Relaxed structures from a DFT study of the N vacancy at the threading screw (c-type) dislocation in AlN (P63mc)

They can include metastable forms and reference structures, such as a clean host or a free molecule. Learned potentials proposed many of the starting structures, and made any amorphous part.

The defect in the dipole's cell (Al336N335, charge -1), relaxed in r2SCAN:
671
Lattice="17.0646 -18.8737 2.4891 20.2065 18.8737 -2.4891 0 0 9.9566" pbc="T T T"
N 26.649 11.689 -1.419
N 17.383 11.672 -1.324
N 15.831 14.35 -1.325
N 20.465 11.695 -1.203
N 23.557 11.701 -1.235
N 18.91 14.405 -1.102
N 22.01 14.407 -1.052
Al 14.234 9.886 -1.008
Al 26.674 9.886 -0.875
Al 15.8 7.218 -0.813
Al 17.354 9.882 -0.758
Al 15.798 12.553 -0.822
N 20.438 17.111 -0.809
Al 25.111 7.204 -0.744
Al 23.562 9.897 -0.688
Al 25.123 12.584 -0.676
Al 18.899 7.189 -0.639
Al 22.003 7.199 -0.615
Al 20.454 9.892 -0.649
Al 18.902 12.587 -0.621
Al 22.011 12.59 -0.574
Al 17.344 4.502 -0.546
Al 20.447 4.499 -0.457
Al 23.555 4.513 -0.51
Al 17.328 15.279 -0.521
Al 20.45 15.282 -0.396
Al 18.898 1.808 -0.222
Al 22.003 1.809 -0.214
N 31.154 1.861 -0.116
N 4.908 4.514 -0.108
Al 23.516 -0.878 0.136
Al 1.787 0.889 0.077
Al 4.889 0.889 0.086
Al 35.932 0.882 0.106
N 7.974 4.621 0.102
Al 14.121 -0.924 0.206
Al 32.714 0.915 0.183
N 9.327 2.08 0.176
N 32.801 4.506 0.162
Al 26.533 -0.874 0.267
Al 7.933 0.933 0.252
N 9.595 7.212 0.415
Al 15.774 -3.582 0.499
Al 29.552 -1.186 0.491
Al 6.446 3.602 0.482
N 11.072 -4.501 0.601
Al 25.101 -3.564 0.559
N 11.153 4.504 0.598
N 29.671 4.514 0.644
N 11.158 9.895 0.568
N 29.759 -4.516 0.721
Al 11.055 1.503 0.678
Al 12.672 -3.53 0.827
Al 31.272 3.511 0.831
Al 7.975 6.356 0.817
N 12.706 7.2 0.774
Al 26.624 -6.311 0.932
Al 9.441 3.776 0.889
N 28.182 7.209 0.873
N 14.266 9.88 0.894
Al 28.115 -3.646 1.047
N 12.866 1.96 1.046
N 26.635 9.889 1.025
N 7.983 -4.481 1.056
N 31.268 -1.863 1.127
N 14.276 4.55 1.107
N 26.58 4.552 1.13
N 15.816 7.2 1.088
N 17.372 9.879 1.14
N 15.842 12.554 1.073
Al 11.136 -6.286 1.177
N 9.565 -1.735 1.222
Al 11.114 6.305 1.179
N 25.066 7.218 1.152
N 23.54 9.909 1.212
N 25.097 12.603 1.226
Al 9.576 -8.991 1.313
Al 29.74 -6.3 1.294
N 4.905 -4.47 1.345
Al 29.774 6.284 1.255
N 18.899 7.177 1.261
N 21.983 7.199 1.286
Al 12.674 8.996 1.335
N 20.452 9.897 1.252
N 18.92 12.6 1.279
N 22.006 12.607 1.326
N 27.988 1.904 1.382
N 17.339 4.469 1.353
N 20.43 4.477 1.444
N 23.509 4.514 1.389
N 17.391 15.305 1.375
Al 8.022 -6.297 1.55
Al 9.57 -3.616 1.511
N 6.429 -1.769 1.527
Al 28.225 8.991 1.462
Al 14.248 11.666 1.491
N 20.469 15.306 1.502
Al 31.29 -3.632 1.613
N 34.359 -1.749 1.602
N 15.762 1.745 1.589
N 24.968 1.855 1.569
Al 12.698 3.679 1.568
Al 28.162 3.716 1.628
Al 14.233 6.34 1.587
Al 26.645 6.34 1.643
Al 15.794 8.995 1.633
N 3.346 -1.764 1.663
N 18.868 1.767 1.679
N 21.955 1.779 1.687
Al 25.103 9.003 1.721
Al 26.658 11.659 1.665
Al 15.844 14.325 1.748
Al 17.334 6.291 1.823
Al 18.902 8.98 1.807
Al 22.001 8.998 1.84
Al 17.365 11.663 1.755
Al 23.56 11.692 1.844
Al 6.472 -3.605 1.915
Al 15.768 3.603 1.925
Al 20.443 6.293 1.921
Al 23.542 6.318 1.869
Al 20.457 11.687 1.875
N 17.302 -0.933 2
N 20.419 -0.925 1.993
N 23.515 -0.918 2.037
Al 29.124 0.608 2.016
N 1.787 0.929 1.977
N 4.894 0.935 1.991
N 35.928 0.931 2.003
Al 25.075 3.66 1.972
Al 18.911 14.379 1.976
Al 22.011 14.383 2.026
Al 3.358 -3.595 2.072
N 14.096 -0.978 2.127
N 26.491 -0.775 2.064
N 7.938 0.946 2.116
N 32.712 0.983 2.106
Al 18.879 3.598 2.084
Al 21.985 3.607 2.097
Al 7.882 -0.881 2.224
Al 32.728 -0.915 2.214
Al 10.675 -0.718 2.204
Al 14.132 0.944 2.196
N 18.858 -14.374 2.321
N 18.879 -3.613 2.269
N 22.002 -3.609 2.293
Al 4.888 -0.906 2.332
Al 17.311 0.907 2.345
Al 26.427 0.984 2.266
Al 20.452 17.073 2.266
N 15.728 -14.378 2.399
N 20.438 -6.292 2.45
N 15.758 -3.62 2.395
Al 1.786 -0.905 2.365
Al 35.927 -0.908 2.351
Al 20.421 0.909 2.379
Al 23.503 0.924 2.371
N 10.964 1 2.437
N 6.466 3.626 2.388
N 17.308 -11.69 2.504
N 20.423 -11.674 2.485
N 18.874 -8.988 2.521
N 17.323 -6.301 2.495
N 25.145 -3.582 2.463
N 23.523 -11.634 2.614
N 15.764 -9.005 2.627
N 21.986 -8.967 2.564
N 23.564 -6.281 2.559
N 14.189 -11.682 2.673
N 14.212 -6.34 2.691
N 12.643 -3.681 2.732
Al 15.745 -1.771 2.735
Al 18.873 -1.783 2.675
Al 21.986 -1.777 2.695
Al 3.34 1.785 2.667
Al 34.358 1.765 2.74
N 9.546 3.699 2.748
N 31.244 3.66 2.733
N 8.021 6.331 2.716
Al 20.411 -15.291 2.848
N 25.111 -8.97 2.756
N 26.685 -6.269 2.833
Al 25.135 -1.725 2.804
Al 6.426 1.79 2.774
Al 17.3 -15.296 2.856
N 12.643 -8.991 2.877
Al 20.445 -4.473 2.924
Al 14.18 -15.305 2.997
Al 18.869 -12.596 3.025
N 11.07 -11.674 2.975
Al 17.336 -4.481 2.972
Al 23.571 -4.453 3.019
N 28.314 -3.567 2.96
Al 9.485 1.854 3.049
Al 4.898 4.49 2.966
Al 15.761 -12.604 3.115
Al 21.968 -12.578 3.082
Al 17.332 -9.902 3.139
Al 20.431 -9.881 3.111
Al 18.889 -7.183 3.075
Al 21.993 -7.162 3.111
N 11.089 -6.299 3.078
N 11.155 6.278 3.08
Al 23.522 -9.853 3.235
N 9.537 -8.982 3.211
Al 15.794 -7.21 3.192
N 29.803 -6.308 3.199
Al 14.248 -4.541 3.178
Al 31.292 1.884 3.222
Al 7.97 4.528 3.233
Al 32.853 4.501 3.209
N 29.733 6.314 3.157
N 12.711 8.969 3.235
Al 14.226 -9.9 3.314
Al 25.099 -7.161 3.301
Al 26.681 -4.436 3.334
Al 12.731 -1.959 3.32
Al 12.656 -12.601 3.35
N 9.43 -3.72 3.381
N 28.193 8.999 3.362
N 14.285 11.653 3.39
Al 26.635 -9.868 3.494
Al 12.683 -7.205 3.473
N 7.963 -6.323 3.45
N 31.429 -3.637 3.516
Al 28.904 -1.841 3.548
N 12.666 3.523 3.466
N 28.083 3.76 3.488
N 14.248 6.269 3.482
N 26.604 6.349 3.545
Al 9.563 7.198 3.486
N 15.817 8.965 3.532
Al 11.123 -9.898 3.611
Al 28.199 -7.179 3.617
N 25.082 9.008 3.621
Al 11.126 9.89 3.646
N 26.64 11.678 3.566
N 15.893 14.322 3.634
Al 11.106 -4.512 3.666
N 29.55 1.174 3.67
Al 11.069 4.498 3.695
Al 29.758 4.527 3.735
N 17.35 6.263 3.722
N 18.917 8.965 3.706
N 22.002 8.99 3.741
N 17.396 11.653 3.65
N 23.556 11.706 3.744
Al 9.572 -7.206 3.834
Al 29.812 -4.541 3.813
N 6.435 -3.571 3.824
N 10.969 -1.372 3.802
N 15.784 3.56 3.816
N 20.447 6.273 3.82
N 23.531 6.294 3.771
N 20.47 11.689 3.775
N 25.068 3.605 3.883
Al 12.661 7.189 3.864
Al 28.219 7.208 3.946
N 18.936 14.389 3.877
N 22.021 14.407 3.927
N 3.349 -3.567 3.972
N 18.884 3.571 3.983
N 21.98 3.578 3.998
Al 14.235 9.869 3.977
N 7.908 -0.864 4.071
N 32.882 -0.841 4.129
N 14.124 0.864 4.111
N 26.518 0.89 4.13
Al 26.666 9.883 4.108
Al 7.972 -4.59 4.171
Al 9.29 -2.051 4.206
N 4.884 -0.872 4.231
N 35.978 -0.87 4.246
N 17.307 0.874 4.238
Al 27.946 2.029 4.19
Al 14.196 4.485 4.162
Al 15.779 7.183 4.166
Al 25.09 7.229 4.24
Al 17.353 9.865 4.221
Al 15.821 12.533 4.153
N 20.474 17.108 4.169
N 1.801 -0.874 4.264
N 20.423 0.88 4.278
N 23.513 0.888 4.275
Al 12.462 1.767 4.272
Al 26.611 4.602 4.258
Al 18.889 7.181 4.339
Al 20.452 9.887 4.33
Al 23.554 9.904 4.292
Al 25.123 12.588 4.304
Al 4.906 -4.497 4.423
Al 31.368 -1.895 4.384
Al 17.314 4.489 4.43
Al 21.993 7.2 4.366
Al 18.91 12.575 4.359
Al 22.012 12.591 4.406
Al 20.433 4.497 4.521
Al 23.536 4.514 4.47
Al 17.368 15.261 4.459
N 15.81 -1.826 4.63
N 18.899 -1.812 4.573
N 22.018 -1.808 4.595
N 3.378 1.814 4.567
Al 15.708 1.8 4.609
N 34.452 1.832 4.633
Al 20.465 15.279 4.582
N 20.419 -15.258 4.749
Al 3.348 -1.802 4.747
Al 6.433 -1.803 4.662
N 25.188 -1.802 4.719
Al 34.405 -1.801 4.66
N 6.514 1.813 4.676
Al 18.863 1.805 4.75
Al 25.064 1.827 4.723
N 17.3 -15.26 4.755
N 20.456 -4.494 4.826
Al 21.975 1.811 4.774
N 14.173 -15.256 4.893
N 18.874 -12.576 4.926
N 17.34 -4.508 4.872
N 23.59 -4.487 4.924
N 9.696 1.859 4.907
N 4.934 4.503 4.869
N 15.754 -12.577 5.015
N 21.985 -12.564 4.983
N 17.33 -9.897 5.039
N 20.44 -9.878 5.012
N 18.893 -7.193 4.976
N 22.009 -7.177 5.013
N 31.527 2.062 5.04
N 23.549 -9.866 5.134
N 15.793 -7.23 5.092
N 14.273 -4.615 5.075
Al 17.355 -0.885 5.072
Al 20.455 -0.884 5.068
Al 23.582 -0.879 5.098
Al 1.814 0.89 5.055
Al 4.93 0.886 5.075
Al 35.988 0.889 5.077
N 8.053 4.518 5.123
N 32.887 4.598 5.108
Al 17.29 -17.093 5.158
N 12.639 -12.554 5.244
N 14.208 -9.885 5.213
N 25.126 -7.187 5.199
N 26.72 -4.498 5.218
N 12.917 -2.075 5.154
Al 14.311 -0.929 5.232
Al 8.124 0.927 5.181
Al 32.939 0.932 5.22
Al 18.901 -3.579 5.347
Al 26.765 -0.912 5.261
Al 18.86 -14.396 5.398
N 26.669 -9.885 5.392
N 12.654 -7.205 5.376
Al 22.012 -3.573 5.369
N 28.477 -1.785 5.385
N 9.608 7.195 5.383
Al 15.748 -14.403 5.475
N 11.093 -9.884 5.511
N 28.243 -7.202 5.517
Al 20.444 -6.272 5.527
Al 15.801 -3.598 5.46
Al 25.129 -3.567 5.546
Al 29.863 1.36 5.536
Al 6.472 3.584 5.476
N 11.158 9.876 5.544
Al 17.323 -11.701 5.581
Al 20.422 -11.684 5.561
Al 18.884 -8.986 5.598
Al 21.981 -8.967 5.643
Al 17.346 -6.289 5.569
Al 23.552 -6.264 5.637
N 11.094 -4.5 5.566
N 11.176 4.5 5.589
N 29.736 4.528 5.624
Al 14.221 -11.691 5.746
Al 23.511 -11.662 5.699
Al 15.794 -9.01 5.706
N 9.543 -7.195 5.735
N 29.859 -4.54 5.698
Al 11.188 -1.5 5.654
Al 25.086 -8.974 5.83
Al 14.273 -6.351 5.783
Al 9.575 3.53 5.81
Al 8.014 6.297 5.787
N 12.704 7.185 5.76
N 28.189 7.217 5.846
Al 26.654 -6.28 5.899
Al 12.806 -3.772 5.861
Al 31.416 3.715 5.868
N 14.265 9.869 5.874
Al 12.68 -8.998 5.955
Al 28.248 -3.605 5.963
N 9.378 -1.956 6.019
N 28.082 1.935 6.017
N 14.265 4.481 6.044
N 26.647 9.908 6.008
N 15.858 12.518 6.048
Al 11.123 -11.681 6.06
Al 11.135 -6.301 6.143
N 7.971 -4.546 6.075
N 15.811 7.179 6.061
N 25.08 7.217 6.139
N 17.376 9.862 6.118
N 12.682 1.736 6.209
N 26.618 4.553 6.155
Al 11.111 6.284 6.17
Al 29.78 6.299 6.235
N 18.904 7.172 6.239
N 20.458 9.892 6.231
N 23.546 9.911 6.192
N 25.109 12.614 6.203
Al 9.578 -8.99 6.289
Al 29.76 -6.312 6.298
N 4.907 -4.463 6.323
N 31.479 -1.886 6.267
N 17.343 4.472 6.332
N 21.993 7.19 6.266
Al 12.675 8.983 6.314
N 18.925 12.591 6.259
N 22.012 12.608 6.306
N 20.444 4.473 6.422
N 23.538 4.484 6.369
Al 28.231 8.999 6.441
N 17.388 15.286 6.362
Al 9.548 -3.677 6.538
N 15.815 1.773 6.513
Al 12.678 3.618 6.499
Al 14.229 6.296 6.541
Al 14.243 11.663 6.462
N 20.473 15.304 6.481
Al 8.016 -6.336 6.553
Al 31.377 -3.705 6.61
N 3.37 -1.76 6.649
N 34.464 -1.78 6.561
N 6.48 -1.74 6.559
N 25.12 1.768 6.616
Al 28.208 3.643 6.564
Al 26.663 6.342 6.638
Al 15.792 8.981 6.607
Al 26.681 11.691 6.643
N 18.894 1.77 6.651
N 21.998 1.773 6.673
Al 25.113 9.009 6.702
Al 17.372 11.645 6.735
Al 15.854 14.273 6.74
Al 29.972 -1.017 6.843
Al 17.337 6.291 6.801
Al 23.557 6.303 6.846
Al 18.907 8.974 6.786
Al 22.009 8.994 6.818
Al 23.57 11.697 6.822
Al 6.479 -3.599 6.894
Al 15.777 3.607 6.902
Al 20.45 6.29 6.899
Al 20.464 11.684 6.854
N 17.348 -0.932 6.977
N 20.448 -0.924 6.969
N 23.557 -0.93 6.992
N 1.822 0.931 6.956
N 4.942 0.937 6.971
N 35.996 0.933 6.982
Al 25.116 3.618 6.954
Al 18.915 14.373 6.955
Al 22.02 14.385 7.004
N 17.33 -17.057 7.057
Al 3.367 -3.592 7.055
N 14.305 -0.943 7.098
N 32.964 0.929 7.079
N 8.149 0.982 7.101
Al 18.89 3.6 7.059
Al 22.002 3.602 7.081
N 18.892 -3.613 7.248
N 26.703 -0.951 7.184
Al 8.111 -0.941 7.168
Al 32.926 -0.909 7.219
Al 11.573 0.716 7.189
N 30.085 0.715 7.163
Al 14.363 0.884 7.209
Al 26.772 0.962 7.222
Al 20.458 17.073 7.246
N 18.876 -14.373 7.299
N 22.006 -3.612 7.27
Al 1.813 -0.903 7.346
Al 4.93 -0.903 7.316
Al 35.979 -0.907 7.331
Al 17.354 0.909 7.319
Al 23.568 0.91 7.344
N 15.76 -14.365 7.375
N 20.441 -6.296 7.428
N 15.78 -3.623 7.367
N 25.125 -3.623 7.439
N 11.277 -1.001 7.417
Al 20.45 0.91 7.356
N 6.489 3.623 7.372
N 17.32 -11.684 7.482
N 20.434 -11.68 7.463
N 18.88 -8.99 7.499
N 21.991 -8.982 7.543
N 17.331 -6.304 7.471
N 23.556 -6.298 7.538
N 14.212 -11.652 7.647
N 23.544 -11.673 7.596
N 15.773 -8.995 7.607
Al 3.371 1.787 7.642
N 25.105 -9 7.729
N 14.228 -6.326 7.684
N 12.701 -3.697 7.721
Al 18.899 -1.782 7.655
Al 22.003 -1.778 7.668
Al 6.5 1.773 7.71
N 31.303 3.63 7.723
N 9.604 3.683 7.716
N 8.034 6.34 7.679
Al 17.321 -15.293 7.834
Al 20.429 -15.292 7.826
N 26.657 -6.346 7.792
N 28.211 -3.76 7.821
Al 15.817 -1.787 7.756
Al 25.101 -1.762 7.765
Al 34.441 1.777 7.756
N 12.648 -8.98 7.855
Al 17.348 -4.486 7.948
Al 20.448 -4.477 7.904
Al 4.912 4.484 7.948
Al 14.219 -15.285 7.965
Al 18.878 -12.596 8.004
N 11.086 -11.657 7.962
N 11.094 -6.274 8.044
Al 23.552 -4.472 8.006
Al 12.76 -1.853 8.027
Al 31.319 1.73 7.97
Al 15.774 -12.593 8.091
Al 21.978 -12.591 8.063
Al 17.337 -9.898 8.119
Al 20.433 -9.887 8.09
Al 18.892 -7.186 8.054
Al 21.989 -7.176 8.091
N 11.159 6.3 8.071
N 29.732 6.268 8.134
Al 23.526 -9.884 8.212
N 9.541 -8.964 8.19
Al 15.803 -7.204 8.18
N 29.788 -6.322 8.193
Al 14.277 -4.525 8.206
Al 7.998 4.541 8.162
Al 32.872 4.475 8.224
N 12.712 8.982 8.214
Al 12.694 -12.551 8.339
Al 14.236 -9.882 8.295
Al 25.078 -7.202 8.279
Al 26.619 -4.551 8.294
Al 28.082 -2.001 8.323
Al 9.515 1.961 8.3
N 28.198 8.985 8.34
Al 12.686 -7.193 8.447
N 8.002 -6.265 8.448
N 9.581 -3.52 8.436
N 12.818 3.722 8.369
N 14.288 6.326 8.442
N 14.272 11.669 8.361
Al 26.634 -9.889 8.469
N 31.443 -3.778 8.478
N 28.179 3.505 8.486
N 26.641 6.294 8.531
Al 9.564 7.201 8.469
N 15.824 8.99 8.506
Al 11.126 -9.883 8.593
Al 28.188 -7.202 8.598
N 29.837 -1.478 8.608
N 25.096 8.995 8.598
Al 11.123 9.886 8.624
Al 11.178 -4.496 8.664
Al 11.141 4.513 8.655
Al 29.796 4.46 8.704
N 17.361 6.275 8.703
N 23.543 6.288 8.743
N 18.918 8.974 8.686
N 22.005 8.99 8.718
Al 9.588 -7.186 8.825
Al 29.748 -4.518 8.779
N 6.464 -3.556 8.785
N 11.277 1.371 8.785
N 15.814 3.574 8.812
N 25.082 3.591 8.844
N 20.455 6.275 8.799
Al 12.678 7.205 8.83
Al 28.233 7.189 8.932
N 3.364 -3.566 8.953
N 18.903 3.573 8.958
N 21.995 3.579 8.979
Al 8.051 -4.482 9.13
N 8.12 -0.861 9.083
N 32.906 -0.899 9.094
N 14.339 0.866 9.056
N 26.695 0.896 9.137
Al 31.473 -2.049 9.207
Al 9.785 -1.763 9.24
N 1.812 -0.876 9.245
N 4.935 -0.87 9.209
N 35.978 -0.878 9.233
N 17.362 0.876 9.218
N 23.547 0.877 9.236
Al 12.956 2.053 9.191
Al 26.67 4.512 9.2
Al 14.276 4.592 9.16
N 20.445 0.88 9.253
Al 4.934 -4.485 9.399
N 3.344 1.815 9.542
Al 28.223 1.86 9.489
Al 6.535 -1.796 9.579
N 18.865 -1.81 9.556
N 21.973 -1.809 9.567
N 25.038 -1.824 9.644
N 6.434 1.83 9.605
Al 15.812 1.807 9.649
Al 25.117 1.831 9.633
N 17.318 -15.256 9.736
N 20.434 -15.256 9.727
Al 3.376 -1.799 9.718
N 15.731 -1.811 9.658
Al 34.411 -1.808 9.657
N 34.35 1.801 9.66
N 20.438 -4.495 9.805
N 14.203 -15.255 9.87
N 18.876 -12.572 9.905
N 17.314 -4.5 9.851
N 23.561 -4.499 9.907
N 12.553 -1.859 9.884
N 15.759 -12.571 9.993
N 21.989 -12.57 9.964
N 17.323 -9.887 10.02
N 20.436 -9.879 9.991
N 18.881 -7.189 9.956
N 21.997 -7.182 9.992
Al 20.426 -0.883 10.049
Al 17.326 -17.089 10.142
N 23.542 -9.873 10.11
N 15.767 -7.201 10.077
N 14.194 -4.518 10.097
N 27.91 -2.048 10.149
Al 17.314 -0.882 10.061
N 12.648 -12.571 10.238
N 14.204 -9.883 10.195
N 25.103 -7.214 10.18
N 26.643 -4.582 10.197
N 12.639 -7.199 10.346
Al 18.882 -3.578 10.325
Al 21.993 -3.573 10.349
Al 18.872 -14.392 10.377
N 26.664 -9.888 10.371
Al 15.763 -14.394 10.452
Al 20.424 -11.685 10.54
N 11.089 -9.892 10.491
N 28.222 -7.214 10.499
Al 20.436 -6.272 10.506
Al 17.324 -11.694 10.56
Al 18.88 -8.983 10.577
Al 21.978 -8.969 10.62
Al 17.333 -6.281 10.552
Al 23.542 -6.27 10.615
Al 14.223 -11.691 10.731
Al 23.516 -11.665 10.67
Al 15.782 -8.994 10.686
N 9.545 -7.191 10.722
Al 25.078 -8.985 10.811
Al 14.231 -6.299 10.756
Al 12.675 -8.993 10.933
Al 11.118 -11.698 11.034
N 17.29 -17.064 12.043
